Relaxed surfaces of CaF2 (P63/mmc)

Miller indices refer to the conventional cell with roughly a = 3.8 Å, c = 5.6 Å. A slab's termination, or an adsorbate's site, needn't be the most stable one. Unless it was free, the lattice is the bulk crystal's, which may come from another functional.

A (11-22) slab (14 Ca and 28 F atoms), relaxed in r2SCAN+rVV10 with the first 16 atoms held:
42
Lattice="6.6824 0 0 0 6.6973 0 0 0 26.0577" pbc="T T F"
F 2.227 1.134 11.452
Ca 4.455 1.134 11.452
F 1.114 4.482 11.452
Ca 5.569 4.482 11.452
F 0 2.252 12.24
F 3.341 5.601 12.24
Ca 1.114 0.022 13.029
F 5.569 0.022 13.029
Ca 2.227 3.371 13.029
F 4.455 3.371 13.029
F 3.341 1.141 13.817
F 0 4.49 13.817
F 1.114 2.26 14.606
Ca 5.569 2.26 14.606
F 2.227 5.608 14.606
Ca 4.455 5.608 14.606
F 4.896 1.264 6.983
F 3.859 5.041 7.691
Ca 4.274 2.971 8.141
Ca 5.591 6.345 8.286
F 1.153 0.152 8.503
F 2.063 3.137 8.563
F 6.181 4.211 9.176
F 5.443 1.676 9.484
Ca 2.22 5.182 9.575
Ca 0.864 1.904 9.929
F 4.112 6.228 9.939
F 3.747 3.337 10.518
F 6.618 6.556 10.777
F 6.618 0.186 15.28
F 3.747 3.405 15.54
F 4.112 0.514 16.118
Ca 0.864 4.838 16.128
Ca 2.22 1.559 16.482
F 5.443 5.066 16.574
F 6.181 2.531 16.882
F 2.063 3.605 17.494
F 1.153 6.59 17.554
Ca 5.591 0.397 17.772
Ca 4.274 3.771 17.917
F 3.859 1.701 18.366
F 4.896 5.478 19.075

A (11-22) slab (14 Ca and 28 F atoms), relaxed in r2SCAN+rVV10 with the first 18 atoms held:
42
Lattice="6.6824 0 0 0 6.6973 0 0 0 25.2693" pbc="T T F"
Ca 1.114 2.245 10.664
F 5.569 2.245 10.664
Ca 2.227 5.594 10.664
F 4.455 5.594 10.664
F 0 0.015 11.452
F 3.341 3.364 11.452
F 2.227 1.134 12.24
Ca 4.455 1.134 12.24
F 1.114 4.482 12.24
Ca 5.569 4.482 12.24
F 0 2.252 13.029
F 3.341 5.601 13.029
Ca 1.114 0.022 13.817
F 5.569 0.022 13.817
Ca 2.227 3.371 13.817
F 4.455 3.371 13.817
F 3.341 1.141 14.606
F 0 4.49 14.606
F 2.636 2.648 7.113
F 0.706 5.996 7.113
Ca 2.498 0.494 7.574
Ca 0.844 3.842 7.574
F 4.639 1.003 7.901
F 5.385 4.352 7.901
F 0.58 1.644 8.499
F 2.761 4.993 8.499
Ca 4.141 3.04 9.156
Ca 5.883 6.389 9.156
F 2.809 1.051 9.677
F 0.532 4.399 9.677
F 1.036 2.036 15.081
F 2.305 5.385 15.081
Ca 5.58 2.562 15.879
Ca 4.444 5.91 15.879
F 0.235 0.019 16.182
F 3.106 3.368 16.182
Ca 2.238 1.401 16.88
Ca 1.103 4.749 16.88
F 4.491 1.103 17.025
F 5.533 4.452 17.025
F 0.646 2.694 17.586
F 2.695 6.043 17.586

A (11-23) slab (32 Ca and 64 F atoms), relaxed in r2SCAN+rVV10 with the first 34 atoms held:
96
Lattice="8.6385 0 0 3.4693 12.3247 0 0 0 25.6252" pbc="T T F"
Ca 7.794 2.061 11.156
F 6.933 4.115 11.156
Ca 5.21 8.224 11.156
F 4.348 10.278 11.156
F 5.204 2.183 11.487
F 2.619 8.345 11.487
F 3.475 0.25 11.818
Ca 2.613 2.304 11.818
F 9.529 6.412 11.818
Ca 8.667 8.466 11.818
F 0.885 0.371 12.15
F 6.939 6.533 12.15
F 6.933 0.492 12.481
Ca 5.21 4.601 12.481
F 4.348 6.655 12.481
Ca 11.264 10.763 12.481
F 2.619 4.722 12.813
F 8.673 10.884 12.813
F 0.89 2.789 13.144
Ca 8.667 4.843 13.144
F 6.944 8.951 13.144
Ca 6.083 11.005 13.144
F 6.939 2.91 13.475
F 4.354 9.073 13.475
Ca 5.21 0.977 13.807
F 4.348 3.031 13.807
Ca 2.625 7.14 13.807
F 10.402 9.194 13.807
F 2.619 1.099 14.138
F 8.673 7.261 14.138
Ca 8.667 1.22 14.47
F 6.944 5.328 14.47
Ca 6.083 7.382 14.47
F 4.36 11.49 14.47
F 9.129 2 6.877
F 6.646 7.267 7.509
Ca 4.622 6.463 7.845
F 5.931 4.704 7.947
Ca 7.693 0.793 7.987
F 9.457 9.702 7.962
F 3.311 4.444 8.204
F 3.725 11.215 8.264
F 5.513 0.996 8.407
Ca 7.345 9.191 8.403
Ca 1.413 3.165 8.46
F 7.052 11.388 8.663
F 9.41 5.282 8.789
F 2.772 7.261 8.77
F 4.969 8.82 8.93
F 7.368 2.838 9.019
Ca 4.994 3.035 9.135
Ca 11.275 9.443 9.174
F 0.67 1.332 9.538
Ca 7.364 5.587 9.455
F 3.097 1.794 9.568
Ca 5.268 11.83 9.84
F 7.991 7.681 9.856
F 5.17 6.289 9.962
F 7.276 0.022 10.073
Ca 8.566 12.01 10.338
Ca 2.409 5.725 10.412
F 9.722 10.106 10.63
F 1.083 3.642 10.727
F 3.87 4.113 10.743
F 6.882 9.931 10.736
F 4.41 5.675 14.889
F 7.423 11.493 14.882
F 10.21 11.964 14.898
F 1.57 5.5 14.995
Ca 8.883 9.881 15.213
Ca 2.726 3.596 15.288
F 9.186 3.259 15.553
F 6.122 9.317 15.663
Ca 6.024 3.776 15.785
F 3.302 7.924 15.77
F 4.726 1.488 16.057
F 7.154 1.949 16.087
Ca 3.929 10.018 16.17
Ca 2.83 0.247 16.49
Ca 8.655 6.163 16.451
F 0.455 0.444 16.606
F 6.324 6.786 16.695
F 10.521 10.324 16.836
F 8.52 8.345 16.855
F 4.24 4.218 16.962
Ca 6.41 0.116 17.165
F 2.31 2.285 17.218
Ca 3.947 6.415 17.222
F 7.567 4.391 17.362
F 7.981 11.162 17.421
Ca 8.768 2.488 17.638
F 1.835 5.904 17.664
F 5.362 10.902 17.678
Ca 6.671 9.143 17.78
F 4.646 8.339 18.116
F 7.332 1.281 18.748

A (11-24) slab (20 Ca and 40 F atoms), relaxed in r2SCAN+rVV10 with the first 24 atoms held:
60
Lattice="6.6824 0 0 0 9.4609 0 0 0 25.0659" pbc="T T F"
F 3.341 0.011 10.859
F 2.227 2.376 10.859
Ca 4.455 2.376 10.859
F 3.341 4.741 10.859
Ca 2.227 7.106 10.859
F 4.455 7.106 10.859
Ca 1.114 0.802 11.975
F 5.569 0.802 11.975
F 0 3.168 11.975
F 1.114 5.533 11.975
Ca 5.569 5.533 11.975
F 0 7.898 11.975
F 3.341 1.594 13.091
Ca 2.227 3.96 13.091
F 4.455 3.96 13.091
F 3.341 6.325 13.091
F 2.227 8.69 13.091
Ca 4.455 8.69 13.091
F 0 0.021 14.207
F 1.114 2.386 14.207
Ca 5.569 2.386 14.207
F 0 4.752 14.207
Ca 1.114 7.117 14.207
F 5.569 7.117 14.207
F 5.526 4.316 7.056
F 1.156 9.046 7.056
Ca 5.608 2.192 7.556
Ca 1.075 6.922 7.556
F 4.446 0.289 7.798
F 2.236 5.019 7.798
F 1.076 2.418 7.98
F 5.607 7.149 7.98
Ca 2.374 0.66 8.545
Ca 4.308 5.391 8.545
F 3.712 2.709 8.7
F 2.97 7.44 8.7
F 6.007 1.439 9.584
Ca 1.245 3.958 9.643
F 0.676 6.17 9.584
Ca 5.438 8.688 9.643
F 5.679 4.224 9.889
F 1.004 8.954 9.889
F 4.345 0.538 15.177
F 2.337 5.269 15.177
Ca 2.096 0.805 15.423
Ca 4.586 5.535 15.423
F 4.017 3.323 15.482
F 2.665 8.053 15.482
F 6.311 2.053 16.366
F 0.371 6.783 16.366
Ca 0.967 4.102 16.521
Ca 5.715 8.832 16.521
F 2.266 2.344 17.086
F 4.417 7.074 17.086
F 5.577 4.473 17.268
F 1.105 9.204 17.268
Ca 4.416 2.57 17.51
Ca 2.266 7.301 17.51
F 4.498 0.446 18.01
F 2.185 5.177 18.01

A (10-11) slab (20 Ca and 40 F atoms), relaxed in r2SCAN+rVV10 with the first 22 atoms held:
60
Lattice="3.8581 0 0 0 12.827 0 0 0 29.2799" pbc="T T F"
Ca 1.929 5.261 12.026
Ca 0 11.674 12.026
F 0 4.681 12.976
F 1.929 11.094 12.976
F 1.929 2.932 13.214
F 0 9.346 13.214
F 0 1.184 13.452
F 1.929 7.597 13.452
Ca 1.929 0.604 14.402
Ca 0 7.017 14.402
F 1.929 5.269 14.64
F 0 11.682 14.64
Ca 0 3.52 14.878
Ca 1.929 9.934 14.878
F 1.929 2.94 15.828
F 0 9.353 15.828
F 0 1.192 16.066
F 1.929 7.605 16.066
F 0 5.857 16.304
F 1.929 12.27 16.304
Ca 1.929 5.276 17.254
Ca 0 11.69 17.254
F 1.929 9.943 7.504
F 0 5.156 7.849
F 0 12.449 7.908
F 0 2.473 8.238
Ca 1.929 3.84 8.49
Ca 0 10.362 8.479
Ca 1.929 0.438 9.013
Ca 0 6.724 9.378
F 1.929 8.112 9.528
F 1.929 5.679 9.79
F 1.929 11.223 9.956
F 1.929 2.43 10.229
F 0 0.369 10.303
F 0 4.314 10.591
F 0 9.695 10.713
Ca 0 2.238 11.518
F 0 6.978 11.629
Ca 1.929 8.937 11.624
F 1.929 0.454 12.017
F 1.929 10.084 17.263
Ca 1.929 1.601 17.656
F 0 3.559 17.651
Ca 0 8.299 17.762
F 0 0.843 18.567
F 0 6.223 18.689
F 0 10.168 18.977
F 1.929 8.107 19.051
F 1.929 12.142 19.323
F 1.929 4.858 19.49
F 1.929 2.425 19.752
Ca 0 3.813 19.902
Ca 1.929 10.099 20.267
Ca 0 0.175 20.801
Ca 1.929 6.697 20.789
F 0 8.064 21.042
F 0 5.381 21.431
F 0 10.915 21.372
F 1.929 0.595 21.776
